Relaxed structures: Im-3m Li(110) on P-31c Ti6O(0001)

10 cells of Li(110) on 4 of Ti6O(0001), with [1-10] along [11-20]; the film is strained by +3.8% and +1.7% in the plane and −1.5% along its normal. The learned potential PET-MAD placed the film on the substrate, for up to three pairs of terminations. DFT then relaxed up to 6 Å on each side of the interface, with the rest of the substrate held and the rest of the film rigid, and the same atoms of each slab alone.

The interface (Li50O12Ti72), relaxed in r2SCAN+rVV10:
134
Lattice="5.0972 0 0 0 17.6573 0 0 0 38.4" pbc="T T F"
O 2.544 1.468 6.853
O 5.093 5.883 6.853
O 2.544 10.297 6.853
O 5.093 14.711 6.853
Ti 3.371 0.051 7.859
Ti 0.902 1.464 7.857
Ti 3.365 2.892 7.861
Ti 0.822 4.465 7.859
Ti 3.45 5.879 7.857
Ti 0.816 7.306 7.861
Ti 3.371 8.879 7.859
Ti 0.902 10.293 7.857
Ti 3.365 11.72 7.861
Ti 0.822 13.293 7.859
Ti 3.45 14.707 7.857
Ti 0.816 16.135 7.861
Ti 4.253 1.482 10.087
Ti 1.679 2.94 10.084
Ti 4.255 4.396 10.086
Ti 1.704 5.896 10.087
Ti 4.228 7.355 10.084
Ti 1.707 8.81 10.086
Ti 4.253 10.311 10.087
Ti 1.679 11.769 10.084
Ti 4.255 13.225 10.086
Ti 1.704 14.725 10.087
Ti 4.228 16.183 10.084
Ti 1.707 17.639 10.086
O 5.096 2.943 11.301
O 2.547 7.358 11.301
O 5.096 11.772 11.301
O 2.547 16.186 11.301
Ti 0.835 1.484 12.537
Ti 3.417 2.949 12.537
Ti 0.846 4.395 12.537
Ti 3.383 5.899 12.537
Ti 0.868 7.364 12.537
Ti 3.394 8.809 12.537
Ti 0.835 10.313 12.537
Ti 3.417 11.778 12.537
Ti 0.846 13.224 12.537
Ti 3.383 14.727 12.537
Ti 0.868 16.192 12.537
Ti 3.394 17.638 12.537
Ti 1.711 0.023 14.776
Ti 4.233 1.478 14.78
Ti 1.709 2.933 14.786
Ti 4.236 4.44 14.788
Ti 1.66 5.884 14.797
Ti 4.244 7.342 14.789
Ti 1.696 8.846 14.788
Ti 4.225 10.285 14.783
Ti 1.715 11.756 14.775
Ti 4.27 13.262 14.781
Ti 1.704 14.71 14.775
Ti 4.281 16.174 14.779
O 2.554 1.471 16.009
O 5.067 5.888 16.032
O 2.543 10.303 16.013
O 0.029 14.717 16.003
Ti 3.414 0.011 17.235
Ti 0.874 1.451 17.244
Ti 0.86 10.326 17.248
Ti 3.4 11.767 17.233
Ti 0.886 13.277 17.246
Ti 3.462 14.722 17.244
Ti 0.884 16.164 17.242
Ti 3.372 2.919 17.264
Ti 0.797 4.428 17.269
Ti 3.373 5.887 17.277
Ti 0.788 7.349 17.276
Ti 3.361 8.857 17.272
Ti 4.264 1.463 19.436
Ti 4.235 10.32 19.444
Ti 1.736 11.788 19.43
Ti 4.323 13.241 19.433
Ti 4.343 16.198 19.441
Ti 1.758 17.654 19.431
Ti 1.641 2.942 19.453
Ti 4.155 4.402 19.482
Ti 1.599 5.888 19.489
Ti 4.144 7.378 19.491
Ti 1.618 8.841 19.468
Ti 1.817 14.721 19.454
Li 0.458 0.548 21.984
Li 3.107 2.371 21.981
Li 0.633 4.135 21.986
Li 3.209 5.838 21.991
Li 0.654 7.531 21.988
Li 3.152 9.264 21.981
Li 0.512 11.065 21.982
Li 2.968 12.88 21.986
Li 0.364 14.653 21.991
Li 2.932 16.408 21.988
Li 3.057 11.104 24.449
Li 3.045 0.532 24.451
Li 0.517 2.31 24.451
Li 3.084 4.075 24.471
Li 0.544 5.825 24.488
Li 3.089 7.572 24.478
Li 0.528 9.33 24.459
Li 0.486 12.881 24.457
Li 3.024 14.649 24.468
Li 0.479 16.415 24.463
Li 0.532 0.523 26.874
Li 3.08 2.288 26.874
Li 0.532 4.054 26.874
Li 3.08 5.82 26.874
Li 0.532 7.586 26.874
Li 3.08 9.351 26.874
Li 0.532 11.117 26.874
Li 3.08 12.883 26.874
Li 0.532 14.648 26.874
Li 3.08 16.414 26.874
Li 3.079 0.524 29.268
Li 0.53 2.29 29.268
Li 3.079 4.056 29.268
Li 0.53 5.821 29.268
Li 3.079 7.587 29.268
Li 0.53 9.353 29.268
Li 3.079 11.118 29.268
Li 0.53 12.884 29.268
Li 3.079 14.65 29.268
Li 0.53 16.416 29.268
Li 0.523 0.525 31.61
Li 3.071 2.291 31.61
Li 0.523 4.057 31.61
Li 3.071 5.822 31.61
Li 0.523 7.588 31.61
Li 3.071 9.354 31.61
Li 0.523 11.12 31.61
Li 3.071 12.885 31.61
Li 0.523 14.651 31.61
Li 3.071 16.417 31.61

The strained slab of Im-3m Li(110) alone (Li50), relaxed in r2SCAN+rVV10:
50
Lattice="5.0972 0 0 0 17.6573 0 0 0 23.04" pbc="T T F"
Li 0.524 0.525 6.787
Li 3.073 2.291 6.787
Li 0.524 4.056 6.787
Li 3.073 5.822 6.787
Li 0.524 7.588 6.787
Li 3.073 9.354 6.787
Li 0.524 11.119 6.787
Li 3.073 12.885 6.787
Li 0.524 14.651 6.787
Li 3.073 16.416 6.787
Li 3.081 0.523 9.128
Li 0.532 2.289 9.128
Li 3.081 4.055 9.128
Li 0.532 5.821 9.128
Li 3.081 7.586 9.128
Li 0.532 9.352 9.128
Li 3.081 11.118 9.128
Li 0.532 12.883 9.128
Li 3.081 14.649 9.128
Li 0.532 16.415 9.128
Li 0.535 0.521 11.517
Li 3.084 2.287 11.517
Li 0.535 4.053 11.517
Li 3.084 5.819 11.517
Li 0.535 7.584 11.517
Li 3.084 9.35 11.517
Li 0.535 11.116 11.517
Li 3.084 12.881 11.517
Li 0.535 14.647 11.517
Li 3.084 16.413 11.517
Li 3.082 0.523 13.91
Li 0.533 2.289 13.91
Li 3.082 4.054 13.91
Li 0.533 5.82 13.91
Li 3.082 7.586 13.91
Li 0.533 9.351 13.91
Li 3.082 11.117 13.91
Li 0.533 12.883 13.91
Li 3.082 14.649 13.91
Li 0.533 16.414 13.91
Li 0.526 0.524 16.253
Li 3.074 2.29 16.253
Li 0.526 4.056 16.253
Li 3.074 5.821 16.253
Li 0.526 7.587 16.253
Li 3.074 9.353 16.253
Li 0.526 11.118 16.253
Li 3.074 12.884 16.253
Li 0.526 14.65 16.253
Li 3.074 16.416 16.253

The interface (Li50O12Ti72), relaxed in r2SCAN+rVV10:
134
Lattice="5.0972 0 0 0 17.6573 0 0 0 38.4" pbc="T T F"
Ti 0.836 1.463 7.4
Ti 3.401 2.943 7.401
Ti 0.849 4.397 7.4
Ti 3.385 5.878 7.4
Ti 0.852 7.357 7.401
Ti 3.398 8.811 7.4
Ti 0.836 10.292 7.4
Ti 3.401 11.772 7.401
Ti 0.849 13.225 7.4
Ti 3.385 14.706 7.4
Ti 0.852 16.186 7.401
Ti 3.398 17.64 7.4
Ti 1.709 0.014 9.594
Ti 4.223 1.467 9.592
Ti 1.707 2.921 9.595
Ti 4.257 4.428 9.594
Ti 1.675 5.881 9.592
Ti 4.256 7.336 9.595
Ti 1.709 8.842 9.594
Ti 4.223 10.296 9.592
Ti 1.707 11.75 9.595
Ti 4.257 13.257 9.594
Ti 1.675 14.71 9.592
Ti 4.256 16.164 9.595
O 2.548 1.472 10.804
O 5.096 5.886 10.804
O 2.548 10.3 10.804
O 5.096 14.715 10.804
Ti 3.394 0.019 12.038
Ti 0.868 1.465 12.038
Ti 3.383 2.93 12.038
Ti 0.846 4.433 12.038
Ti 3.417 5.879 12.038
Ti 0.835 7.345 12.038
Ti 3.394 8.848 12.038
Ti 0.868 10.294 12.038
Ti 3.383 11.759 12.038
Ti 0.846 13.262 12.038
Ti 3.417 14.708 12.038
Ti 0.835 16.173 12.038
Ti 4.262 1.484 14.284
Ti 1.681 2.949 14.284
Ti 4.251 4.395 14.284
Ti 1.714 5.899 14.284
Ti 4.229 7.364 14.284
Ti 1.703 8.809 14.284
Ti 4.262 10.313 14.284
Ti 1.681 11.778 14.284
Ti 4.251 13.224 14.284
Ti 1.714 14.727 14.284
Ti 4.229 16.192 14.284
Ti 1.703 17.638 14.284
O 0 2.945 15.514
O 2.544 7.357 15.523
O 5.095 11.77 15.52
O 2.554 16.185 15.502
Ti 0.844 1.483 16.743
Ti 0.877 16.175 16.723
Ti 3.402 17.646 16.721
Ti 3.417 2.942 16.75
Ti 0.836 4.388 16.768
Ti 3.381 5.904 16.763
Ti 0.864 7.364 16.77
Ti 3.383 8.805 16.771
Ti 0.835 10.322 16.765
Ti 3.418 11.78 16.766
Ti 0.842 13.226 16.753
Ti 3.396 14.746 16.754
Ti 4.227 1.462 18.946
Ti 4.335 16.202 18.912
Ti 1.776 17.651 18.897
Ti 1.724 2.882 18.97
Ti 4.233 4.437 18.965
Ti 1.643 5.876 18.974
Ti 4.253 7.324 18.989
Ti 1.69 8.873 18.988
Ti 4.192 10.303 18.973
Ti 1.701 11.763 18.968
Ti 4.257 13.311 18.971
Ti 1.672 14.722 18.952
O 2.556 1.44 20.068
O 5.094 14.746 20.076
O 5.082 5.849 20.198
O 2.532 10.336 20.197
Li 1.136 1.054 21.323
Li 0.787 4.404 21.338
Li 3.331 11.782 21.339
Li 3.668 15.111 21.328
Li 3.426 2.537 21.367
Li 3.518 5.799 21.358
Li 0.768 7.205 21.368
Li 3.315 8.98 21.368
Li 0.967 10.381 21.359
Li 0.868 13.642 21.369
Li 3.114 0.144 23.706
Li 0.565 16.038 23.699
Li 2.857 3.869 23.843
Li 0.238 8.929 23.849
Li 0.307 12.309 23.849
Li 0.387 2.135 23.885
Li 2.787 7.248 23.852
Li 2.935 14.04 23.889
Li 0.28 5.525 24.055
Li 2.83 10.651 24.055
Li 0.23 0.141 26.305
Li 2.779 1.907 26.305
Li 0.23 3.672 26.305
Li 2.779 5.438 26.305
Li 0.23 7.204 26.305
Li 2.779 8.969 26.305
Li 0.23 10.735 26.305
Li 2.779 12.501 26.305
Li 0.23 14.267 26.305
Li 2.779 16.032 26.305
Li 2.776 0.142 28.699
Li 0.228 1.908 28.699
Li 2.776 3.674 28.699
Li 0.228 5.439 28.699
Li 2.776 7.205 28.699
Li 0.228 8.971 28.699
Li 2.776 10.737 28.699
Li 0.228 12.502 28.699
Li 2.776 14.268 28.699
Li 0.228 16.034 28.699
Li 0.221 0.143 31.041
Li 2.769 1.909 31.041
Li 0.221 3.675 31.041
Li 2.769 5.441 31.041
Li 0.221 7.206 31.041
Li 2.769 8.972 31.041
Li 0.221 10.738 31.041
Li 2.769 12.504 31.041
Li 0.221 14.269 31.041
Li 2.769 16.035 31.041
